Relaxed surfaces of Rb2Ni9In11 (R-3m)

Miller indices refer to the conventional cell with roughly a = 5.2 Å, c = 58.6 Å. A slab's termination, or an adsorbate's site, needn't be the most stable one. Unless it was free, the lattice is the bulk crystal's, which may come from another functional.

A (0001) slab (11 In, 9 Ni and 2 Rb atoms), relaxed in r2SCAN:
22
Lattice="5.2249 0 0 -2.6125 4.5249 0 0 0 33.2178" pbc="T T F"
Rb 0 0 7.873
In 2.612 1.508 10.099
In 0 3.017 10.099
In 0 0 12.247
Ni 2.612 0 12.294
Ni -1.306 2.262 12.294
Ni 1.306 2.262 12.294
In 2.612 1.508 14.446
In 0 3.017 14.446
In 0 0 16.609
Ni 2.612 0 16.609
Ni -1.306 2.262 16.609
Ni 1.306 2.262 16.609
In 2.612 1.508 18.772
In 0 3.017 18.772
Ni 2.612 0 20.923
Ni -1.306 2.262 20.923
Ni 1.306 2.262 20.923
In 0 0 20.971
In 2.612 1.508 23.119
In 0 3.017 23.119
Rb 0 0 25.344
